Relaxed surfaces of Na2ZrCl6 (R-3)

Miller indices refer to the conventional cell with roughly a = 6.9 Å, c = 19.2 Å. A slab's termination, or an adsorbate's site, needn't be the most stable one. Unless it was free, the lattice is the bulk crystal's, which may come from another functional.

A (0001) slab (18 Cl, 6 Na and 3 Zr atoms), relaxed in r2SCAN+rVV10:
27
Lattice="6.7931 0 0 -3.3966 5.883 0 0 0 29.3247" pbc="T T F"
Cl 0.951 1.803 7.484
Cl -2.31 4.158 7.484
Cl 1.36 5.805 7.484
Na 3.397 1.961 8.772
Zr 0 0 8.898
Na 0 3.922 9.036
Cl 2.031 0.084 10.319
Cl 5.705 1.718 10.319
Cl 2.453 4.082 10.319
Cl 1.093 2.203 13.248
Cl -2.035 3.835 13.248
Cl 0.942 5.728 13.248
Na 0 0 14.522
Zr 0 3.922 14.662
Na 3.397 1.961 14.803
Cl -0.942 2.116 16.077
Cl 2.035 4.009 16.077
Cl -1.093 5.641 16.077
Cl 4.485 0.243 19.006
Cl 1.365 1.877 19.006
Cl 4.34 3.762 19.006
Na 0 3.922 20.289
Zr 3.397 1.961 20.427
Na 0 0 20.553
Cl 2.446 0.158 21.84
Cl 5.434 2.039 21.84
Cl 2.31 3.686 21.84

A (10-17) slab (30 Cl, 10 Na and 5 Zr atoms), relaxed in r2SCAN+rVV10:
45
Lattice="6.7931 0 0 -3.3966 14.8817 0 0 0 28.0262" pbc="T T F"
Cl 2.207 13.817 7.529
Cl 1.997 0.473 8.087
Cl 5.812 2.193 8.852
Na -0.032 13.099 8.905
Zr 3.363 14.829 9.43
Cl 2.315 4.394 9.741
Na 3.374 1.844 10.096
Cl -2.442 12.676 10.057
Cl 5.429 5.921 10.399
Cl 1.354 14.413 10.848
Na -0.009 3.548 11.063
Cl 2.425 7.642 11.128
Cl 1.07 1.041 11.4
Zr 3.388 5.422 11.722
Cl -1.073 9.806 12.031
Cl 4.337 3.223 12.335
Na -0.006 7.259 12.41
Cl 2.04 11.323 12.683
Cl 1.355 4.938 13.055
Na 3.393 8.981 13.376
Cl -0.943 13.058 13.398
Cl 4.466 6.464 13.701
Zr 0 10.853 14.013
Cl 5.724 0.361 14.325
Cl 0.943 8.649 14.629
Na 3.4 12.726 14.65
Cl 2.041 1.886 14.971
Cl -2.04 10.383 15.343
Na 0.006 14.447 15.616
Cl 5.853 3.602 15.691
Cl 1.073 11.9 15.995
Zr 0.008 1.403 16.304
Cl 2.327 5.784 16.626
Cl -2.425 14.064 16.898
Na 3.405 3.277 16.964
Cl -1.354 7.293 17.178
Cl 4.761 0.903 17.627
Na 0.022 4.98 17.93
Cl 2.442 9.031 17.969
Cl 1.082 2.43 18.285
Zr 3.43 6.878 18.596
Na 0.032 8.608 19.121
Cl 4.378 4.632 19.174
Cl 1.399 6.352 19.939
Cl 4.586 7.889 20.497

A (01-15) slab (24 Cl, 8 Na and 4 Zr atoms), relaxed in r2SCAN+rVV10:
36
Lattice="6.7931 0 0 3.3966 11.3653 0 0 0 28.1934" pbc="T T F"
Cl 7.857 9.576 7.538
Cl 4.758 8.004 8.366
Na 3.383 10.36 8.709
Cl 7.825 6.515 9.265
Zr 6.786 8.776 9.594
Cl 5.705 10.937 9.967
Cl 4.375 4.439 10.438
Na 3.39 7.05 10.626
Cl 8.806 9.463 10.881
Cl 1.354 2.878 11.409
Na 6.793 5.323 11.518
Cl 5.791 7.886 11.709
Cl 4.497 1.438 12.251
Zr 3.406 3.645 12.584
Cl 2.345 5.855 12.917
Cl 4.335 10.774 13.48
Na 6.793 2.027 13.721
Cl 5.435 4.436 13.768
Cl 8.151 9.141 14.426
Na 3.396 0.185 14.472
Cl 2.458 2.804 14.713
Cl 4.448 7.722 15.276
Zr 3.387 9.932 15.609
Cl 5.692 0.774 15.943
Cl 7.796 5.691 16.484
Na 6.793 8.255 16.676
Cl 5.44 10.699 16.784
Cl 4.78 4.114 17.312
Na 3.403 6.528 17.567
Cl 9.211 9.138 17.755
Cl 1.088 2.64 18.226
Zr 6.8 4.801 18.6
Cl 5.761 7.062 18.929
Na 3.41 3.218 19.484
Cl 2.036 5.573 19.828
Cl 5.729 4.001 20.655

A (0001) slab (24 Cl, 8 Na and 4 Zr atoms), relaxed in r2SCAN+rVV10 with the first 12 atoms held:
36
Lattice="6.7931 0 0 -3.3966 5.883 0 0 0 35.072" pbc="T T F"
Na 0 0 14.522
Zr 0 3.922 14.662
Na 3.397 1.961 14.803
Cl -0.942 2.116 16.077
Cl 2.035 4.01 16.077
Cl -1.093 5.641 16.077
Cl 4.49 0.242 18.995
Cl 1.361 1.873 18.995
Cl 4.338 3.767 18.995
Na 0 3.922 20.269
Zr 3.397 1.961 20.41
Na 0 0 20.55
Cl 0.951 1.803 7.484
Cl -2.31 4.158 7.484
Cl 1.36 5.805 7.484
Na 3.397 1.961 8.772
Zr 0 0 8.898
Na 0 3.922 9.036
Cl 2.031 0.084 10.319
Cl 5.705 1.718 10.319
Cl 2.453 4.082 10.319
Cl 1.093 2.203 13.248
Cl -2.035 3.835 13.248
Cl 0.942 5.728 13.248
Cl 2.455 0.155 21.824
Cl 5.432 2.048 21.824
Cl 2.303 3.68 21.824
Cl 0.943 1.801 24.753
Cl -2.309 4.166 24.753
Cl 1.365 5.799 24.753
Na 3.397 1.961 26.036
Zr 0 0 26.174
Na 0 3.922 26.3
Cl 2.037 0.078 27.588
Cl 5.707 1.725 27.588
Cl 2.446 4.08 27.588
